Relaxed surfaces of SrCdHf2O6 (Pmc21)

Miller indices refer to the conventional cell with roughly a = 8.1 Å, b = 5.6 Å, c = 5.7 Å. A slab's termination, or an adsorbate's site, needn't be the most stable one. Unless it was free, the lattice is the bulk crystal's, which may come from another functional.

A (010) slab (4 Cd, 8 Hf, 24 O and 4 Sr atoms), relaxed in r2SCAN:
40
Lattice="5.7139 0 0 0 8.0787 0 0 0 26.2531" pbc="T T F"
O 4.751 2.183 8.034
O 4.751 5.896 8.034
O 2.428 4.039 8.364
Cd 0.147 4.039 8.549
Sr 0.111 0 8.718
O 2.849 0 8.937
Hf 3.045 2.17 8.98
Hf 3.045 5.909 8.98
O 1.127 2.147 9.973
O 1.127 5.931 9.973
O 3.856 2.466 10.746
O 3.856 5.613 10.746
O 5.468 0 11.195
Sr 2.987 0 11.711
Hf 0.032 2.013 11.676
Hf 0.032 6.066 11.676
Cd 2.65 4.039 11.866
O 0.313 4.039 12.185
O 1.591 1.632 12.921
O 1.591 6.447 12.921
O 4.448 1.632 13.332
O 4.448 6.447 13.332
O 3.17 4.039 14.069
Cd 5.507 4.039 14.387
Sr 0.13 0 14.543
Hf 2.889 2.013 14.577
Hf 2.889 6.066 14.577
O 2.611 0 15.058
O 0.999 2.466 15.507
O 0.999 5.613 15.507
O 3.984 2.147 16.28
O 3.984 5.931 16.28
O 5.706 0 17.316
Hf 0.188 2.17 17.273
Hf 0.188 5.909 17.273
Sr 2.968 0 17.535
Cd 3.004 4.039 17.704
O 5.285 4.039 17.889
O 1.894 2.183 18.219
O 1.894 5.896 18.219

A (010) slab with F added as an adsorbate (4 Cd, 1 F, 8 Hf, 24 O and 4 Sr atoms, net moment 1 μB), relaxed in r2SCAN with the first 28 atoms held:
41
Lattice="5.7139 0 0 0 8.0787 0 0 0 26.2531" pbc="T T F"
O 4.751 2.183 6.784
O 4.751 5.896 6.784
O 2.428 4.039 7.114
Cd 0.147 4.039 7.299
Sr 0.111 0 7.468
O 2.849 0 7.687
Hf 3.045 2.17 7.73
Hf 3.045 5.909 7.73
O 1.127 2.147 8.723
O 1.127 5.931 8.723
O 3.856 2.466 9.496
O 3.856 5.613 9.496
O 5.468 0 9.945
Hf 0.032 2.013 10.426
Hf 0.032 6.066 10.426
Sr 2.987 0 10.461
Cd 2.65 4.039 10.616
O 0.313 4.039 10.935
O 1.591 1.632 11.671
O 1.591 6.447 11.671
O 4.448 1.632 12.082
O 4.448 6.447 12.082
O 3.17 4.039 12.819
Cd 5.507 4.039 13.137
Sr 0.13 0 13.293
Hf 2.889 2.013 13.327
Hf 2.889 6.066 13.327
O 2.611 0 13.808
O 1.022 5.565 14.241
O 1.052 2.432 14.396
O 4.074 2.17 14.933
O 3.983 5.93 15.035
O 0.104 8.014 15.916
Hf 0.223 5.932 15.997
Hf 5.654 2.125 16.172
Sr 2.973 0.009 16.335
Cd 3.067 4.229 16.453
O 1.932 2.347 16.682
O 5.276 4.087 16.665
O 1.891 5.957 17.01
F 4.513 1.466 17.71
